Relaxed structures: P42/mnm IrO2(110) on Fm-3m BaF2(111)

5 cells of IrO2(110) on 6 of BaF2(111), with [1-1-2] along [10-1]; the film is strained by +1.2% and −2.6% in the plane and +0.4% along its normal. The learned potential PET-MAD placed the film on the substrate, for up to three pairs of terminations. DFT then relaxed up to 6 Å on each side of the interface, with the rest of the substrate held and the rest of the film rigid, and the same atoms of each slab alone.

The interface (36 Ba, 72 F, 40 Ir and 80 O atoms), relaxed in r2SCAN+rVV10:
228
Lattice="-8.7048 0 0 2.1762 -11.3079 0 0 0 46.08" pbc="T T F"
F -4.352 -7.54 6.649
F 0 -7.54 6.649
F -6.528 -3.771 6.649
F -2.176 -3.771 6.649
F -4.352 -0.002 6.649
F 0 -0.002 6.649
Ba -4.355 -10.057 7.474
Ba -0.003 -10.057 7.474
Ba -6.532 -6.287 7.474
Ba -2.179 -6.287 7.474
Ba -4.355 -2.518 7.474
Ba -0.003 -2.518 7.474
F -6.529 -8.799 8.382
F -2.177 -8.799 8.382
F -4.353 -5.029 8.382
F -0.001 -5.029 8.382
F -6.529 -1.26 8.382
F -2.177 -1.26 8.382
F -4.352 -10.05 10.118
F 0.001 -10.05 10.118
F -6.528 -6.28 10.118
F -2.175 -6.28 10.118
F -4.352 -2.511 10.118
F 0.001 -2.511 10.118
Ba -6.533 -8.796 11.028
Ba -2.181 -8.796 11.028
Ba -4.357 -5.026 11.028
Ba -0.005 -5.026 11.028
Ba -6.533 -1.257 11.028
Ba -2.181 -1.257 11.028
F -4.352 -7.539 11.929
F 0 -7.539 11.929
F -6.529 -3.769 11.929
F -2.176 -3.769 11.929
F -4.352 0 11.929
F 0 0 11.929
F -6.529 -8.795 13.706
F -2.176 -8.795 13.706
F -4.352 -5.026 13.706
F 0 -5.026 13.706
F -6.529 -1.256 13.706
F -2.176 -1.256 13.706
Ba -4.352 -7.539 14.594
Ba 0 -7.539 14.594
Ba -6.529 -3.769 14.594
Ba -2.176 -3.769 14.594
Ba -4.352 0 14.594
Ba 0 0 14.594
F -4.352 -10.051 15.483
F 0 -10.051 15.483
F -6.529 -6.282 15.483
F -2.176 -6.282 15.483
F -4.352 -2.513 15.483
F 0 -2.513 15.483
F -4.352 -7.539 17.259
F 0 -7.539 17.259
F -6.529 -3.769 17.259
F -2.176 -3.769 17.259
F -4.352 0 17.259
F 0 0 17.259
Ba -4.352 -10.051 18.148
Ba 0 -10.051 18.148
Ba -6.529 -6.282 18.148
Ba -2.176 -6.282 18.148
Ba -4.352 -2.513 18.148
Ba 0 -2.513 18.148
F -6.529 -8.795 19.036
F -2.176 -8.795 19.036
F -4.352 -5.026 19.036
F 0 -5.026 19.036
F -6.529 -1.256 19.036
F -2.176 -1.256 19.036
F -4.352 -10.051 20.813
F 0 -10.051 20.813
F -6.529 -6.282 20.813
F -2.176 -6.282 20.813
F -4.352 -2.513 20.813
F 0 -2.513 20.813
Ba -6.485 -8.753 21.695
Ba -2.134 -8.822 21.691
Ba -4.39 -5.019 21.693
Ba -6.542 -1.283 21.671
Ba -2.179 -1.278 21.697
Ba -0.036 -5.006 21.829
F 2.158 -11.274 22.487
F -4.246 -7.548 22.531
F -6.533 -3.782 22.541
F -2.263 -3.763 22.579
F -2.205 -11.261 22.663
F 0.015 -7.635 22.689
F -0.102 -2.639 24.092
F -6.51 -6.305 24.303
F -6.371 -1.301 24.272
F -6.185 -9.061 24.381
F -4.297 -4.794 24.375
F -2.391 -1.029 24.405
F -2.033 -8.793 24.59
F -0.479 -5.343 24.628
Ba -0.013 -0.258 25.022
Ba -4.234 -7.305 25.085
Ba -6.8 -3.874 25.155
Ba -2.249 -3.543 25.248
Ba 0.35 -7.644 25.253
Ba -4.509 -0.046 25.364
F 1.308 -9.797 26.724
F -2.807 -5.644 26.707
F -4.815 -3.011 26.681
F -6.952 -0.89 26.748
O -7.215 -5.471 27.424
O -0.63 -3.14 27.422
O -2.816 -9.905 27.489
O -5.049 -7.716 27.493
O -2.826 -0.883 27.456
O -0.41 -0.606 28.649
Ir -1.729 -11.067 28.707
O -5.247 -10.226 28.697
Ir 1.505 -9.927 28.723
O -0.433 -9.644 28.709
Ir -3.934 -8.818 28.709
O 1.269 -7.947 28.694
O -2.608 -7.412 28.694
Ir -6.103 -6.548 28.686
O -0.889 -5.706 28.663
Ir -2.831 -5.438 28.711
O -4.776 -5.14 28.657
Ir 0.436 -4.288 28.659
O -3.037 -3.445 28.678
Ir -4.978 -3.151 28.702
O -6.929 -2.88 28.655
Ir -1.725 -2.02 28.666
O -5.218 -1.176 28.741
Ir -7.16 -0.896 28.733
Ir -0.675 -7.675 28.774
O -2.83 -9.942 29.932
O -5.017 -7.677 29.927
O -7.189 -5.413 29.907
O -0.637 -3.146 29.9
O -2.81 -0.901 29.918
O -5.029 -3.188 30.648
O 1.533 -9.954 30.664
O -0.643 -7.678 30.696
O -2.831 -5.408 30.655
O -7.206 -0.916 30.667
Ir -6.096 -11.083 31.881
O -0.888 -10.238 31.874
Ir -2.833 -9.949 31.876
O -4.775 -9.665 31.88
Ir 0.44 -8.825 31.885
O -3.067 -7.971 31.875
Ir -5.011 -7.685 31.873
O -6.951 -7.401 31.873
Ir -1.749 -6.548 31.882
O -5.245 -5.71 31.877
Ir -7.188 -5.424 31.865
O -0.425 -5.136 31.862
Ir -3.924 -4.294 31.874
O -7.42 -3.451 31.878
Ir -0.657 -3.163 31.861
O -2.602 -2.879 31.866
Ir -6.1 -2.038 31.875
O -0.89 -1.189 31.88
Ir -2.833 -0.905 31.869
O -4.778 -0.62 31.871
O 1.519 -9.95 33.097
O -0.657 -7.689 33.097
O -2.833 -5.427 33.097
O -5.009 -3.165 33.097
O -7.186 -0.904 33.097
O -2.835 -9.95 33.833
O -5.011 -7.689 33.833
O -7.187 -5.427 33.833
O -0.659 -3.165 33.833
O -2.835 -0.904 33.833
Ir -1.747 -11.081 35.06
O -5.242 -10.231 35.051
Ir 1.519 -9.947 35.063
O -0.428 -9.669 35.083
Ir -3.923 -8.819 35.06
O 1.286 -7.97 35.051
Ir -0.657 -7.686 35.063
O -2.604 -7.407 35.083
Ir -6.099 -6.558 35.06
O -0.89 -5.708 35.051
Ir -2.833 -5.424 35.063
O -4.781 -5.146 35.083
Ir 0.429 -4.296 35.06
O -3.066 -3.447 35.051
Ir -5.01 -3.163 35.063
O -6.957 -2.884 35.083
Ir -1.747 -2.034 35.06
O -5.242 -1.185 35.051
Ir -7.186 -0.901 35.063
O -0.428 -0.623 35.083
O -2.858 -9.973 36.264
O -5.035 -7.711 36.264
O -7.211 -5.449 36.264
O -0.682 -3.188 36.264
O -2.858 -0.926 36.264
O 1.543 -9.922 37.012
O -0.633 -7.66 37.012
O -2.81 -5.399 37.012
O -4.986 -3.137 37.012
O -7.162 -0.876 37.012
Ir -2.803 -9.914 38.183
Ir -4.979 -7.652 38.183
Ir -7.156 -5.391 38.183
Ir -0.627 -3.129 38.183
Ir -2.803 -0.867 38.183
Ir -6.067 -11.046 38.272
O -0.864 -10.207 38.297
O -4.742 -9.624 38.316
Ir 0.461 -8.785 38.272
O -3.041 -7.945 38.297
O -6.918 -7.363 38.316
Ir -1.715 -6.523 38.272
O -5.217 -5.684 38.297
O -0.39 -5.101 38.316
Ir -3.891 -4.262 38.272
O -7.393 -3.422 38.297
O -2.566 -2.84 38.316
Ir -6.067 -2 38.272
O -0.864 -1.161 38.297
O -4.742 -0.578 38.316
O 1.543 -9.922 39.427
O -0.634 -7.66 39.427
O -2.81 -5.399 39.427
O -4.986 -3.137 39.427
O -7.162 -0.876 39.427

The strained slab of P42/mnm IrO2(110) alone (40 Ir and 80 O atoms), relaxed in r2SCAN+rVV10:
120
Lattice="-8.7048 0 0 2.1762 -11.3079 0 0 0 25.6" pbc="T T F"
O -2.813 -9.934 6.827
O -4.989 -7.672 6.827
O -7.165 -5.411 6.828
O -0.637 -3.149 6.828
O -2.813 -0.887 6.828
Ir -1.722 -11.062 8.002
O -5.221 -10.219 7.999
O -0.401 -9.644 7.984
Ir -3.898 -8.8 8.002
O 1.308 -7.957 7.999
O -2.577 -7.382 7.984
Ir -6.074 -6.539 8.002
O -0.868 -5.696 7.999
O -4.753 -5.121 7.984
Ir 0.455 -4.277 8.002
O -3.045 -3.434 7.999
O -6.93 -2.859 7.984
Ir -1.721 -2.016 8.002
O -5.221 -1.173 7.999
O -0.401 -0.598 7.984
Ir 1.543 -9.93 8.087
Ir -0.633 -7.668 8.087
Ir -2.809 -5.407 8.087
Ir -4.986 -3.145 8.087
Ir -7.162 -0.883 8.087
O -2.819 -9.941 9.244
O -4.995 -7.679 9.244
O -7.171 -5.418 9.244
O -0.642 -3.156 9.244
O -2.819 -0.895 9.244
O 1.483 -9.99 9.999
O -0.693 -7.728 9.999
O -2.869 -5.467 9.999
O -5.046 -3.205 9.999
O -7.222 -0.944 9.999
Ir -6.103 -11.091 11.211
O -0.897 -10.246 11.212
Ir -2.839 -9.958 11.197
O -4.784 -9.673 11.185
Ir 0.425 -8.83 11.212
O -3.074 -7.985 11.212
Ir -5.016 -7.697 11.197
O -6.96 -7.411 11.185
Ir -1.751 -6.568 11.212
O -5.25 -5.723 11.212
Ir -7.192 -5.435 11.197
O -0.432 -5.15 11.185
Ir -3.927 -4.306 11.212
O -7.426 -3.461 11.212
Ir -0.663 -3.173 11.197
O -2.608 -2.888 11.185
Ir -6.103 -2.045 11.212
O -0.897 -1.2 11.212
Ir -2.839 -0.912 11.197
O -4.784 -0.627 11.185
O 1.514 -9.959 12.432
O -0.662 -7.698 12.432
O -2.838 -5.436 12.432
O -5.014 -3.175 12.432
O -7.19 -0.913 12.432
O -2.84 -9.959 13.169
O -5.016 -7.698 13.169
O -7.192 -5.436 13.169
O -0.664 -3.175 13.169
O -2.84 -0.913 13.169
Ir -1.752 -11.09 14.396
O -5.247 -10.24 14.386
Ir 1.514 -9.956 14.399
O -0.433 -9.678 14.419
Ir -3.928 -8.828 14.396
O 1.281 -7.979 14.386
Ir -0.662 -7.695 14.399
O -2.609 -7.416 14.419
Ir -6.104 -6.567 14.396
O -0.895 -5.717 14.386
Ir -2.838 -5.433 14.399
O -4.785 -5.155 14.419
Ir 0.424 -4.305 14.396
O -3.071 -3.456 14.386
Ir -5.014 -3.172 14.399
O -6.962 -2.893 14.419
Ir -1.752 -2.044 14.396
O -5.247 -1.194 14.386
Ir -7.191 -0.91 14.399
O -0.433 -0.632 14.419
O -2.863 -9.982 15.6
O -5.039 -7.72 15.6
O -7.216 -5.459 15.6
O -0.687 -3.197 15.6
O -2.863 -0.935 15.6
O 1.538 -9.931 16.347
O -0.638 -7.67 16.347
O -2.815 -5.408 16.347
O -4.991 -3.146 16.347
O -7.167 -0.885 16.347
Ir -2.808 -9.923 17.519
Ir -4.984 -7.661 17.519
Ir -7.16 -5.4 17.519
Ir -0.632 -3.138 17.519
Ir -2.808 -0.876 17.519
Ir -6.072 -11.056 17.608
O -0.869 -10.216 17.633
Ir 0.456 -8.794 17.608
O -3.045 -7.954 17.633
Ir -1.72 -6.532 17.608
O -5.222 -5.693 17.633
Ir -3.896 -4.271 17.608
O -7.398 -3.431 17.633
Ir -6.072 -2.009 17.608
O -0.869 -1.17 17.633
O -4.747 -9.633 17.652
O -6.923 -7.372 17.652
O -0.395 -5.11 17.652
O -2.571 -2.849 17.652
O -4.747 -0.587 17.652
O 1.538 -9.931 18.763
O -0.638 -7.669 18.763
O -2.815 -5.408 18.763
O -4.991 -3.146 18.763
O -7.167 -0.885 18.763
